Relaxed surfaces of La3Ru2Sn3 (Cmcm)

Miller indices refer to the conventional cell with roughly a = 4.6 Å, b = 11.9 Å, c = 15.1 Å. A slab's termination, or an adsorbate's site, needn't be the most stable one. Unless it was free, the lattice is the bulk crystal's, which may come from another functional.

A (010) slab (12 La, 8 Ru and 12 Sn atoms), relaxed in RPBE:
32
Lattice="4.6473 0 0 0 15.7014 0 0 0 25.4201" pbc="T T F"
La 0 1.608 8.021
La 0 6.242 8.021
Sn 2.324 8.607 8.135
Sn 2.324 14.945 8.135
La 2.324 11.776 8.286
Sn 2.324 3.925 8.864
Ru 0 9.07 9.459
Ru 0 14.482 9.459
Ru 2.324 1.284 9.968
Ru 2.324 6.567 9.968
Sn 0 11.776 10.523
La 0 3.925 11.163
Sn 0 0.74 11.304
Sn 0 7.11 11.304
La 2.324 9.552 11.544
La 2.324 14 11.544
La 2.324 1.702 13.877
La 2.324 6.149 13.877
Sn 0 8.591 14.116
Sn 0 14.961 14.116
La 0 11.776 14.257
Sn 0 3.925 14.898
Ru 2.324 9.135 15.452
Ru 2.324 14.417 15.452
Ru 0 1.219 15.961
Ru 0 6.632 15.961
Sn 2.324 11.776 16.556
La 2.324 3.925 17.134
Sn 2.324 0.756 17.285
Sn 2.324 7.094 17.285
La 0 9.459 17.399
La 0 14.093 17.399

A (010) slab with N added as an adsorbate (24 La, 1 N, 16 Ru and 24 Sn atoms), relaxed in RPBE with the first 40 atoms held:
65
Lattice="9.2946 0 0 0 15.7014 0 0 0 25.4201" pbc="T T F"
La 0 1.608 6.771
La 4.647 1.608 6.771
La 0 6.242 6.771
La 4.647 6.242 6.771
Sn 2.324 8.607 6.885
Sn 6.971 8.607 6.885
Sn 2.324 14.945 6.885
Sn 6.971 14.945 6.885
La 2.324 11.776 7.036
La 6.971 11.776 7.036
Sn 2.324 3.925 7.614
Sn 6.971 3.925 7.614
Ru 0 9.07 8.209
Ru 4.647 9.07 8.209
Ru 0 14.482 8.209
Ru 4.647 14.482 8.209
Ru 2.324 1.284 8.718
Ru 6.971 1.284 8.718
Ru 2.324 6.567 8.718
Ru 6.971 6.567 8.718
Sn 0 11.776 9.273
Sn 4.647 11.776 9.273
La 0 3.925 9.913
La 4.647 3.925 9.913
Sn 0 0.74 10.054
Sn 4.647 0.74 10.054
Sn 0 7.11 10.054
Sn 4.647 7.11 10.054
La 2.324 9.552 10.294
La 6.971 9.552 10.294
La 2.324 14 10.294
La 6.971 14 10.294
La 2.324 1.702 12.627
La 6.971 1.702 12.627
La 2.324 6.149 12.627
La 6.971 6.149 12.627
Sn 0 8.591 12.866
Sn 4.647 8.591 12.866
Sn 0 14.961 12.866
Sn 4.647 14.961 12.866
La 0 11.77 13.014
La 4.647 11.782 13.006
Sn 0 4.065 13.554
Sn 4.647 3.93 13.772
Ru 2.307 14.338 14.144
Ru 6.987 14.338 14.144
Ru 2.325 9.077 14.214
Ru 6.97 9.077 14.214
Ru 4.647 1.223 14.669
Ru 4.647 6.647 14.696
Ru 0 6.672 14.698
Ru 0 1.255 14.903
Sn 2.321 11.71 15.307
Sn 6.973 11.71 15.307
N 0 3.067 15.764
Sn 2.429 0.573 16.034
Sn 6.865 0.573 16.034
La 2.13 3.75 16.008
La 7.164 3.75 16.008
Sn 2.33 7.005 16.021
Sn 6.965 7.005 16.021
La 0 9.401 16.154
La 4.647 9.41 16.151
La 4.647 13.926 16.172
La 0 14.024 16.151

A (010) slab with N added as an adsorbate (24 La, 1 N, 16 Ru and 24 Sn atoms), relaxed in RPBE with the first 40 atoms held:
65
Lattice="9.2946 0 0 0 15.7014 0 0 0 25.4201" pbc="T T F"
La 0 1.608 6.771
La 4.647 1.608 6.771
La 0 6.242 6.771
La 4.647 6.242 6.771
Sn 2.324 8.607 6.885
Sn 6.971 8.607 6.885
Sn 2.324 14.945 6.885
Sn 6.971 14.945 6.885
La 2.324 11.776 7.036
La 6.971 11.776 7.036
Sn 2.324 3.925 7.614
Sn 6.971 3.925 7.614
Ru 0 9.07 8.209
Ru 4.647 9.07 8.209
Ru 0 14.482 8.209
Ru 4.647 14.482 8.209
Ru 2.324 1.284 8.718
Ru 6.971 1.284 8.718
Ru 2.324 6.567 8.718
Ru 6.971 6.567 8.718
Sn 0 11.776 9.273
Sn 4.647 11.776 9.273
La 0 3.925 9.913
La 4.647 3.925 9.913
Sn 0 0.74 10.054
Sn 4.647 0.74 10.054
Sn 0 7.11 10.054
Sn 4.647 7.11 10.054
La 2.324 9.552 10.294
La 6.971 9.552 10.294
La 2.324 14 10.294
La 6.971 14 10.294
La 2.324 1.702 12.627
La 6.971 1.702 12.627
La 2.324 6.149 12.627
La 6.971 6.149 12.627
Sn 0 8.591 12.866
Sn 4.647 8.591 12.866
Sn 0 14.961 12.866
Sn 4.647 14.961 12.866
La 4.647 11.776 12.867
La 0 11.776 13.169
Sn 4.647 3.925 13.634
Sn 0 3.925 13.664
Ru 2.343 9.124 14.195
Ru 6.951 9.124 14.195
Ru 2.343 14.429 14.195
Ru 6.951 14.429 14.195
Ru 4.647 1.215 14.726
Ru 0 1.25 14.677
Ru 0 6.6 14.677
Ru 4.647 6.636 14.726
Sn 2.474 11.776 15.273
Sn 6.821 11.776 15.273
N 0 11.778 15.584
La 2.36 3.926 15.887
La 6.935 3.926 15.887
Sn 2.293 0.758 16.019
Sn 7.002 0.758 16.019
Sn 2.293 7.093 16.018
Sn 7.002 7.093 16.018
La 4.647 9.395 16.172
La 0 9.595 16.237
La 0 13.958 16.237
La 4.647 14.157 16.172

A (010) slab (24 La, 16 Ru and 24 Sn atoms), relaxed in RPBE with the first 40 atoms held:
64
Lattice="9.2946 0 0 0 15.7014 0 0 0 25.4201" pbc="T T F"
La 0 1.608 6.771
La 4.647 1.608 6.771
La 0 6.242 6.771
La 4.647 6.242 6.771
Sn 2.324 8.607 6.885
Sn 6.971 8.607 6.885
Sn 2.324 14.945 6.885
Sn 6.971 14.945 6.885
La 2.324 11.776 7.036
La 6.971 11.776 7.036
Sn 2.324 3.925 7.614
Sn 6.971 3.925 7.614
Ru 0 9.07 8.209
Ru 4.647 9.07 8.209
Ru 0 14.482 8.209
Ru 4.647 14.482 8.209
Ru 2.324 1.284 8.718
Ru 6.971 1.284 8.718
Ru 2.324 6.567 8.718
Ru 6.971 6.567 8.718
Sn 0 11.776 9.273
Sn 4.647 11.776 9.273
La 0 3.925 9.913
La 4.647 3.925 9.913
Sn 0 0.74 10.054
Sn 4.647 0.74 10.054
Sn 0 7.11 10.054
Sn 4.647 7.11 10.054
La 2.324 9.552 10.294
La 6.971 9.552 10.294
La 2.324 14 10.294
La 6.971 14 10.294
La 2.324 1.702 12.627
La 6.971 1.702 12.627
La 2.324 6.149 12.627
La 6.971 6.149 12.627
Sn 0 8.591 12.866
Sn 4.647 8.591 12.866
Sn 0 14.961 12.866
Sn 4.647 14.961 12.866
La 0 11.774 13.008
La 4.647 11.774 13.008
Sn 4.647 3.928 13.649
Sn 0 3.929 13.653
Ru 2.324 9.135 14.192
Ru 6.971 9.135 14.192
Ru 2.324 14.429 14.201
Ru 6.971 14.429 14.201
Ru 0 1.228 14.709
Ru 4.647 1.226 14.708
Ru 0 6.636 14.72
Ru 4.647 6.638 14.72
Sn 2.323 11.785 15.306
Sn 6.972 11.785 15.306
La 2.326 3.943 15.888
La 6.968 3.943 15.888
Sn 2.324 0.769 16.035
Sn 6.971 0.769 16.035
Sn 2.324 7.109 16.034
Sn 6.971 7.109 16.034
La 0 9.48 16.147
La 4.647 9.48 16.146
La 0 14.101 16.15
La 4.647 14.1 16.15
